Relaxed structures: Im-3m Li(100) on Fm-3m ScSe(100)

5 cells of Li(100) on 4 of ScSe(100), with [012] along [011]; the film is strained by −0.7% and −0.7% in the plane and +1.4% along its normal. The learned potential PET-MAD placed the film on the substrate, for up to three pairs of terminations. DFT then relaxed up to 6 Å on each side of the interface, with the rest of the substrate held and the rest of the film rigid, and the same atoms of each slab alone.

The interface (Li35Sc20Se20), relaxed in r2SCAN+rVV10:
75
Lattice="7.7129 0 0 0 7.7129 0 0 0 38.4" pbc="T T F"
Se 1.926 1.918 7.4
Se 5.783 1.918 7.4
Se 1.926 5.774 7.4
Se 5.783 5.774 7.4
Sc 3.855 3.846 7.756
Sc 7.711 3.846 7.756
Sc 3.855 7.703 7.756
Sc 7.711 7.703 7.756
Sc 1.928 1.918 10.182
Sc 5.784 1.918 10.182
Sc 1.928 5.774 10.182
Sc 5.784 5.774 10.182
Se 3.854 3.847 10.323
Se 7.71 3.847 10.323
Se 3.854 7.703 10.323
Se 7.71 7.703 10.323
Sc 0 0 12.973
Sc 3.856 0 12.973
Se 1.928 1.928 12.973
Se 5.785 1.928 12.973
Sc 0 3.856 12.973
Sc 3.856 3.856 12.973
Se 1.928 5.785 12.973
Se 5.785 5.785 12.973
Se 3.857 3.855 15.637
Se 7.705 3.855 15.636
Se 3.857 7.7 15.639
Se 7.704 7.7 15.634
Sc 1.927 1.922 15.678
Sc 5.779 1.925 15.771
Sc 1.924 5.773 15.79
Sc 5.778 5.777 15.863
Sc 3.819 0.041 18.222
Sc 3.881 3.818 18.218
Sc 7.625 3.862 18.213
Sc 0.077 7.649 18.206
Se 1.89 1.948 18.359
Se 5.814 1.87 18.54
Se 1.952 5.726 18.587
Se 5.742 5.829 18.681
Li 2.235 1.785 20.719
Li 3.708 5.888 20.694
Li 6.124 7.704 20.711
Li 5.358 2.861 20.825
Li 0.986 4.945 20.891
Li 7.679 2.373 22.405
Li 6.072 5.258 22.387
Li 1.267 7.264 22.398
Li 4.148 0.682 22.552
Li 3.089 3.725 22.57
Li 6.656 0.012 24.017
Li 0.676 4.692 24.07
Li 3.634 6.104 24.062
Li 5.308 2.989 24.153
Li 2.088 1.598 24.316
Li 4.442 0.772 25.852
Li 7.527 2.314 25.852
Li 2.899 3.857 25.852
Li 5.985 5.399 25.852
Li 1.357 6.942 25.852
Li 6.754 0.004 27.558
Li 2.126 1.546 27.558
Li 5.211 3.089 27.558
Li 0.583 4.632 27.558
Li 3.669 6.174 27.558
Li 4.439 0.781 29.263
Li 7.524 2.324 29.263
Li 2.897 3.866 29.263
Li 5.982 5.409 29.263
Li 1.354 6.951 29.263
Li 6.75 0.012 31.134
Li 2.122 1.554 31.134
Li 5.207 3.097 31.134
Li 0.579 4.639 31.134
Li 3.664 6.182 31.134

The strained slab of Im-3m Li(100) alone (Li35), relaxed in r2SCAN+rVV10:
35
Lattice="7.7129 0 0 0 7.7129 0 0 0 24" pbc="T T F"
Li 2.12 1.53 6.466
Li 5.205 3.072 6.466
Li 0.577 4.615 6.466
Li 3.662 6.157 6.466
Li 6.747 7.7 6.466
Li 4.434 0.756 8.468
Li 7.519 2.299 8.468
Li 2.892 3.842 8.468
Li 5.977 5.384 8.468
Li 1.349 6.927 8.468
Li 2.121 1.526 10.32
Li 5.206 3.068 10.32
Li 0.579 4.611 10.32
Li 3.664 6.154 10.32
Li 6.749 7.696 10.32
Li 4.436 0.753 12.001
Li 7.521 2.295 12.001
Li 2.893 3.838 12.001
Li 5.978 5.381 12.001
Li 1.351 6.923 12.001
Li 2.12 1.528 13.707
Li 5.205 3.07 13.707
Li 0.577 4.613 13.707
Li 3.663 6.155 13.707
Li 6.748 7.698 13.707
Li 4.433 0.762 15.412
Li 7.518 2.305 15.412
Li 2.891 3.847 15.412
Li 5.976 5.39 15.412
Li 1.348 6.932 15.412
Li 2.116 1.535 17.283
Li 5.201 3.078 17.283
Li 0.573 4.62 17.283
Li 3.658 6.163 17.283
Li 6.744 7.706 17.283
